Relaxed surfaces of N7Nb8Hg2 (P-3m1)

Miller indices refer to the conventional cell with roughly a = 3.0 Å, c = 26.9 Å. A slab's termination, or an adsorbate's site, needn't be the most stable one. Unless it was free, the lattice is the bulk crystal's, which may come from another functional.

A (0001) slab (2 Hg, 7 N and 8 Nb atoms), relaxed in RPBE:
17
Lattice="3.0187 0 0 -1.5094 2.6143 0 0 0 39.2163" pbc="T T F"
Hg 1.509 0.871 7.341
Nb 0 1.743 9.907
N 0 0 11.275
Nb 1.509 0.871 12.629
N 0 0 14.041
Nb 0 1.743 15.426
N 0 0 16.821
Nb 1.509 0.871 18.213
N 0 0 19.608
Nb 0 1.743 21.003
N 0 0 22.396
Nb 1.509 0.871 23.79
N 0 0 25.176
Nb 0 1.743 26.587
N 0 0 27.942
Nb 1.509 0.871 29.309
Hg 0 1.743 31.875

A (0001) slab with O added as an adsorbate (8 Hg, 28 N, 32 Nb and 1 O atoms), relaxed in RPBE with the first 36 atoms held:
69
Lattice="6.0375 0 0 -3.0187 5.2286 0 0 0 39.2163" pbc="T T F"
Hg 1.509 0.871 6.091
Hg 4.528 0.871 6.091
Hg 0 3.486 6.091
Hg 3.019 3.486 6.091
Nb 0 1.743 8.657
Nb 3.019 1.743 8.657
Nb -1.509 4.357 8.657
Nb 1.509 4.357 8.657
N 0 0 10.025
N 3.019 0 10.025
N -1.509 2.614 10.025
N 1.509 2.614 10.025
Nb 1.509 0.871 11.379
Nb 4.528 0.871 11.379
Nb 0 3.486 11.379
Nb 3.019 3.486 11.379
N 0 0 12.791
N 3.019 0 12.791
N -1.509 2.614 12.791
N 1.509 2.614 12.791
Nb 0 1.743 14.176
Nb 3.019 1.743 14.176
Nb -1.509 4.357 14.176
Nb 1.509 4.357 14.176
N 0 0 15.571
N 3.019 0 15.571
N -1.509 2.614 15.571
N 1.509 2.614 15.571
Nb 1.509 0.871 16.963
Nb 4.528 0.871 16.963
Nb 0 3.486 16.963
Nb 3.019 3.486 16.963
N 0 0 18.358
N 3.019 0 18.358
N -1.509 2.614 18.358
N 1.509 2.614 18.358
Nb 0 1.743 19.753
Nb 3.019 1.743 19.753
Nb -1.509 4.357 19.753
Nb 1.509 4.357 19.753
N 0 0 21.146
N 3.019 0 21.146
N -1.509 2.614 21.146
N 1.509 2.614 21.144
Nb 1.509 0.871 22.54
Nb 4.528 0.871 22.54
Nb 0 3.486 22.54
Nb 3.019 3.486 22.54
N -0.001 0 23.927
N 3.019 0 23.927
N -1.509 2.614 23.927
N 1.509 2.614 23.922
Nb -0.004 1.741 25.336
Nb 3.022 1.741 25.336
Nb -1.509 4.357 25.346
Nb 1.509 4.362 25.336
N 3.033 0.008 26.7
N 6.024 0.008 26.7
N 1.509 2.614 26.662
N 4.528 2.598 26.7
Nb 1.509 0.9 28.024
Nb 0.025 3.472 28.024
Nb 2.994 3.472 28.024
Nb 4.528 0.871 28.23
Hg -1.509 4.357 30.476
Hg -0.022 1.73 30.634
Hg 3.041 1.73 30.634
Hg 1.509 4.382 30.634
O 1.509 2.614 32.046

A (0001) slab with O added as an adsorbate (8 Hg, 28 N, 32 Nb and 1 O atoms), relaxed in RPBE with the first 36 atoms held:
69
Lattice="6.0375 0 0 -3.0187 5.2286 0 0 0 39.2163" pbc="T T F"
Hg 1.509 0.871 6.091
Hg 4.528 0.871 6.091
Hg 0 3.486 6.091
Hg 3.019 3.486 6.091
Nb 0 1.743 8.657
Nb 3.019 1.743 8.657
Nb -1.509 4.357 8.657
Nb 1.509 4.357 8.657
N 0 0 10.025
N 3.019 0 10.025
N -1.509 2.614 10.025
N 1.509 2.614 10.025
Nb 1.509 0.871 11.379
Nb 4.528 0.871 11.379
Nb 0 3.486 11.379
Nb 3.019 3.486 11.379
N 0 0 12.791
N 3.019 0 12.791
N -1.509 2.614 12.791
N 1.509 2.614 12.791
Nb 0 1.743 14.176
Nb 3.019 1.743 14.176
Nb -1.509 4.357 14.176
Nb 1.509 4.357 14.176
N 0 0 15.571
N 3.019 0 15.571
N -1.509 2.614 15.571
N 1.509 2.614 15.571
Nb 1.509 0.871 16.963
Nb 4.528 0.871 16.963
Nb 0 3.486 16.963
Nb 3.019 3.486 16.963
N 0 0 18.358
N 3.019 0 18.358
N -1.509 2.614 18.358
N 1.509 2.614 18.358
Nb 0 1.743 19.753
Nb 3.019 1.743 19.753
Nb -1.509 4.357 19.753
Nb 1.509 4.357 19.753
N 0 0 21.145
N 3.019 0 21.145
N -1.509 2.614 21.146
N 1.509 2.614 21.145
Nb 1.509 0.871 22.539
Nb 4.528 0.872 22.54
Nb 0 3.486 22.54
Nb 3.019 3.486 22.54
N 3.019 0 23.925
N 6.037 0 23.925
N -1.509 2.614 23.925
N 1.509 2.615 23.925
Nb 0 1.743 25.338
Nb 3.019 1.743 25.338
Nb -1.509 4.357 25.338
Nb 1.509 4.357 25.339
N -1.509 2.614 26.698
N 1.509 2.62 26.687
N 0.005 5.226 26.687
N 3.014 5.226 26.687
Nb 1.509 0.871 28.025
Nb 4.528 0.873 28.084
Nb -0.001 3.485 28.084
Nb 3.02 3.485 28.084
Hg -0.016 1.752 30.594
Hg 3.035 1.752 30.594
Hg -1.509 4.339 30.594
Hg 1.509 4.357 30.593
O 1.509 0.871 32.04
